Relaxed crystal structures

Mg2HgZnSe4 (I-42m), relaxed in r2SCAN:
{"group": "I-42m", "cell": {"a": 5.961, "c": 11.737}, "sites": [["Mg", "4d", 0, 0.5, 0.25], ["Hg", "2a", 0, 0, 0], ["Zn", "2b", 0, 0, 0.5], ["Se", "8i", 0.2338, 0.2338, 0.3746]]}
